Relaxed surfaces of NiCuSb2 (Pmma)

Miller indices refer to the conventional cell with roughly a = 5.1 Å, b = 4.0 Å, c = 7.0 Å. A slab's termination, or an adsorbate's site, needn't be the most stable one. Unless it was free, the lattice is the bulk crystal's, which may come from another functional.

A (012) slab (8 Cu, 8 Ni and 16 Sb atoms), relaxed in r2SCAN:
32
Lattice="5.103 0 0 0 10.7454 0 0 0 24.9278" pbc="T T F"
Sb 1.355 8.109 7.644
Sb 3.906 6.358 8.015
Sb 1.353 1.812 8.585
Cu 0.056 4.047 8.69
Cu 2.656 4.044 8.688
Sb 3.907 9.956 9.206
Ni 1.356 10.11 9.212
Ni 0.076 7.755 9.901
Ni 2.636 7.755 9.9
Sb 1.357 5.559 10.373
Sb 3.907 3.135 10.769
Cu 0.107 0.865 10.97
Cu 2.603 0.865 10.971
Sb 1.356 9.21 11.649
Sb 3.907 6.926 12.022
Ni 0.081 4.65 12.463
Ni 2.632 4.65 12.464
Sb 1.356 2.375 12.906
Sb 3.908 0.091 13.279
Cu 0.052 8.436 13.957
Cu 2.659 8.436 13.958
Sb 1.355 6.165 14.159
Sb 3.908 3.742 14.554
Ni 0.084 1.546 15.027
Ni 2.628 1.546 15.027
Ni 3.908 9.936 15.716
Sb 1.356 10.09 15.722
Cu 0.104 5.256 16.24
Cu 2.608 5.254 16.237
Sb 3.905 7.488 16.343
Sb 1.355 2.943 16.913
Sb 3.906 1.192 17.284

A (012) slab (8 Cu, 8 Ni and 16 Sb atoms), relaxed in r2SCAN with the first 14 atoms held:
32
Lattice="5.103 0 0 0 10.7454 0 0 0 24.4728" pbc="T T F"
Cu 0 3.849 10.172
Cu 2.551 3.849 10.172
Sb 1.276 1.486 10.543
Sb 3.827 9.943 10.998
Ni 0 7.698 11.503
Ni 2.551 7.698 11.503
Sb 1.276 5.453 12.009
Sb 3.827 3.164 12.464
Cu 0 0.801 12.834
Cu 2.551 0.801 12.834
Sb 1.276 9.184 13.205
Sb 3.827 6.895 13.66
Ni 0 4.65 14.165
Ni 2.551 4.65 14.165
Sb 3.827 9.237 7.243
Cu 2.56 6.939 7.757
Cu 5.095 6.939 7.757
Sb 1.276 4.641 7.895
Sb 3.827 2.196 8.396
Ni 2.577 0.003 8.951
Ni 5.077 0.003 8.951
Sb 1.276 8.613 9.283
Sb 3.827 6.137 9.878
Sb 1.276 2.474 14.567
Sb 3.827 10.631 15.223
Cu 0.043 8.388 15.468
Cu 2.508 8.388 15.468
Sb 1.276 6.029 15.974
Sb 3.827 3.817 16.332
Ni 2.556 1.584 16.476
Ni 5.098 1.584 16.476
Sb 1.276 10.257 17.174

A (011) slab (6 Cu, 6 Ni and 12 Sb atoms), relaxed in r2SCAN:
24
Lattice="5.103 0 0 0 8.1451 0 0 0 23.7263" pbc="T T F"
Sb 3.827 0.125 7.346
Sb 3.827 3.928 7.316
Cu 2.597 6.125 8.41
Cu 5.058 6.125 8.41
Ni 2.586 1.999 8.541
Ni 5.068 1.999 8.541
Sb 1.276 4.027 9.22
Sb 1.276 0.026 9.44
Sb 3.827 1.964 10.791
Sb 3.827 6.183 10.84
Ni 0 0 11.863
Ni 2.551 0 11.863
Cu 0 4.073 11.863
Cu 2.551 4.073 11.863
Sb 1.276 1.962 12.887
Sb 1.276 6.181 12.935
Sb 3.827 8.119 14.286
Sb 3.827 4.118 14.506
Ni 0.035 6.146 15.185
Ni 2.517 6.146 15.185
Cu 0.045 2.02 15.317
Cu 2.506 2.02 15.317
Sb 1.276 4.217 16.41
Sb 1.276 8.021 16.381

A (013) slab (12 Cu, 12 Ni and 24 Sb atoms), relaxed in r2SCAN:
48
Lattice="5.103 0 0 0 14.0474 0 0 0 26.4974" pbc="T T F"
Sb 3.831 10.029 6.788
Sb 1.278 11.584 7.022
Cu 3.833 8.237 8.529
Sb 1.279 1.455 8.909
Sb 3.825 12.829 9.021
Ni 0.002 10.514 9.145
Ni 2.55 10.512 9.144
Ni 1.273 13.052 9.06
Sb 3.828 5.822 9.232
Sb 1.279 8.188 9.228
Cu 2.557 3.584 9.414
Cu 5.099 3.582 9.413
Cu 0.016 0.037 11.129
Cu 2.535 0.035 11.13
Sb 1.275 11.585 11.128
Ni 2.565 7.064 11.246
Ni 5.087 7.065 11.244
Sb 3.827 9.387 11.164
Sb 3.827 2.346 11.317
Sb 1.275 4.838 11.325
Ni 2.55 3.557 13.248
Ni 5.102 3.558 13.249
Sb 3.826 5.869 13.236
Sb 1.275 8.194 13.202
Cu 0.001 10.582 13.249
Cu 2.552 10.58 13.248
Sb 1.275 1.245 13.261
Sb 3.827 12.968 13.295
Sb 3.826 2.276 15.172
Sb 1.276 4.768 15.18
Ni 2.536 0.049 15.253
Ni 0.013 0.051 15.252
Sb 1.276 11.775 15.333
Cu 2.567 7.078 15.369
Cu 5.086 7.079 15.367
Sb 3.826 9.577 15.369
Cu 0.005 3.53 17.083
Cu 2.547 3.532 17.084
Sb 1.276 1.292 17.266
Sb 3.831 12.974 17.269
Ni 3.825 8.11 17.437
Ni 2.554 10.648 17.353
Ni 5.101 10.65 17.353
Sb 1.274 8.333 17.476
Sb 3.83 5.66 17.589
Cu 1.281 12.925 17.968
Sb 3.83 9.578 19.475
Sb 1.279 11.133 19.71

A (001) slab (4 Cu, 4 Ni and 8 Sb atoms), relaxed in r2SCAN with the first 7 atoms held:
16
Lattice="4.0464 0 0 0 5.103 0 0 0 27.2548" pbc="T T F"
Cu 2.023 0 11.77
Cu 2.023 2.551 11.77
Sb 0 3.827 13.046
Sb 2.023 1.276 14.209
Ni 0 0 15.305
Ni 0 2.551 15.305
Sb 2.023 3.827 16.401
Sb 2.023 1.276 7.297
Ni 0 0.042 8.378
Ni 0 2.509 8.378
Sb 2.023 3.827 9.183
Sb 0 1.276 10.602
Sb 0 1.276 17.698
Cu 2.023 2.575 18.787
Cu 2.023 5.08 18.787
Sb 0 3.827 19.966
